Relaxed structures: Im-3m Mo(100) on I41/amd ZrSiO4(100)

4 cells of Mo(100) on 1 of ZrSiO4(100), with [010] along [001]; the film is strained by +4.9% and −4.9% in the plane and +0.2% along its normal. The learned potential PET-MAD placed the film on the substrate, for up to three pairs of terminations. DFT then relaxed up to 6 Å on each side of the interface, with the rest of the substrate held and the rest of the film rigid, and the same atoms of each slab alone.

The interface (Mo32O48Si12Zr12), relaxed in r2SCAN+rVV10:
104
Lattice="5.9897 0 0 0 6.6055 0 0 0 44.8" pbc="T T F"
O 4.749 3.301 6.693
O 5.731 6.604 6.691
O 3.387 1.187 7.737
O 1.107 2.111 7.736
O 1.106 4.492 7.735
O 3.385 5.413 7.734
Si 5.958 3.301 7.751
Si 4.524 6.603 7.751
Zr 3.065 3.301 7.912
Zr 1.425 6.603 7.911
O 4.981 3.302 9.099
O 5.503 6.604 9.098
O 2.592 3.302 9.949
O 1.899 6.604 9.949
Zr 5.971 0 11.162
O 4.055 1.22 11.169
O 0.436 2.082 11.17
Si 1.505 3.302 11.166
Zr 4.512 3.303 11.162
O 0.436 4.522 11.17
O 4.056 5.385 11.17
Si 2.987 6.604 11.165
O 1.922 0 12.384
O 2.571 3.303 12.384
O 5.565 0 13.251
O 4.917 3.303 13.251
Zr 1.497 0 14.469
Si 4.492 0 14.469
O 3.419 1.218 14.469
O 1.073 2.085 14.469
Si 0 3.303 14.469
Zr 2.995 3.303 14.469
O 1.073 4.521 14.469
O 3.419 5.387 14.469
O 5.565 0 15.687
O 4.917 3.303 15.687
O 1.922 0 16.553
O 2.571 3.303 16.553
Zr 0 0 17.771
Si 2.995 0 17.771
O 4.068 1.218 17.771
O 0.424 2.085 17.771
Si 1.497 3.303 17.771
Zr 4.492 3.303 17.771
O 0.424 4.521 17.771
O 4.068 5.387 17.771
O 1.922 0 18.99
O 2.571 3.303 18.99
O 5.565 0 19.856
O 4.917 3.303 19.856
Zr 1.494 0.005 21.068
Si 4.485 0.002 21.068
O 3.413 1.218 21.055
O 1.073 2.087 21.066
Zr 2.996 3.302 21.075
Si 5.987 3.302 21.078
O 1.069 4.523 21.093
O 3.42 5.385 21.068
O 5.54 0.029 22.3
O 4.914 3.291 22.293
O 1.944 0.003 23.137
O 2.573 3.241 23.173
O 0.414 2.066 24.383
Si 1.501 3.276 24.389
Zr 4.471 3.276 24.403
O 0.417 4.492 24.401
O 4.051 5.368 24.372
Si 2.959 6.566 24.397
Zr 5.982 6.572 24.378
O 4.034 1.177 24.606
O 1.801 6.586 25.535
O 2.572 3.399 25.616
Mo 1.038 0.233 27.442
Mo 4.165 0.707 27.367
Mo 3.76 3.553 27.41
Mo 0.74 3.82 27.433
Mo 2.414 2.047 28.898
Mo 5.442 2.101 28.902
Mo 2.456 5.379 28.896
Mo 5.427 5.376 28.859
Mo 0.956 0.423 30.523
Mo 3.954 0.433 30.494
Mo 0.943 3.739 30.509
Mo 3.93 3.739 30.507
Mo 2.447 2.076 32.039
Mo 5.439 2.087 32.038
Mo 2.438 5.381 32.038
Mo 5.433 5.392 32.03
Mo 0.946 0.432 33.637
Mo 3.941 0.432 33.637
Mo 0.946 3.735 33.637
Mo 3.941 3.735 33.637
Mo 2.445 2.085 35.178
Mo 5.439 2.085 35.178
Mo 2.445 5.388 35.178
Mo 5.439 5.388 35.178
Mo 0.948 0.432 36.836
Mo 3.943 0.432 36.836
Mo 0.948 3.734 36.836
Mo 3.943 3.734 36.836
Mo 2.45 2.084 38.203
Mo 5.445 2.084 38.203
Mo 2.45 5.387 38.203
Mo 5.445 5.387 38.203

The strained slab of Im-3m Mo(100) alone (Mo32), relaxed in r2SCAN+rVV10:
32
Lattice="5.9897 0 0 0 6.6055 0 0 0 24" pbc="T T F"
Mo 0.886 0.146 6.642
Mo 3.887 0.643 6.642
Mo 3.882 3.448 6.642
Mo 0.893 3.946 6.642
Mo 2.372 2.045 8.062
Mo 5.398 2.046 8.062
Mo 2.403 5.349 8.061
Mo 5.366 5.348 8.062
Mo 0.89 0.389 9.682
Mo 3.885 0.4 9.682
Mo 0.89 3.703 9.683
Mo 3.885 3.692 9.682
Mo 2.387 2.046 11.218
Mo 5.381 2.046 11.218
Mo 2.386 5.348 11.218
Mo 5.382 5.348 11.218
Mo 0.889 0.394 12.815
Mo 3.884 0.394 12.815
Mo 0.889 3.697 12.815
Mo 3.884 3.697 12.815
Mo 2.388 2.047 14.355
Mo 5.383 2.047 14.355
Mo 2.388 5.35 14.355
Mo 5.383 5.35 14.355
Mo 0.891 0.394 16.014
Mo 3.886 0.394 16.014
Mo 0.891 3.697 16.014
Mo 3.886 3.697 16.014
Mo 2.394 2.046 17.381
Mo 5.388 2.046 17.381
Mo 2.394 5.349 17.381
Mo 5.388 5.349 17.381
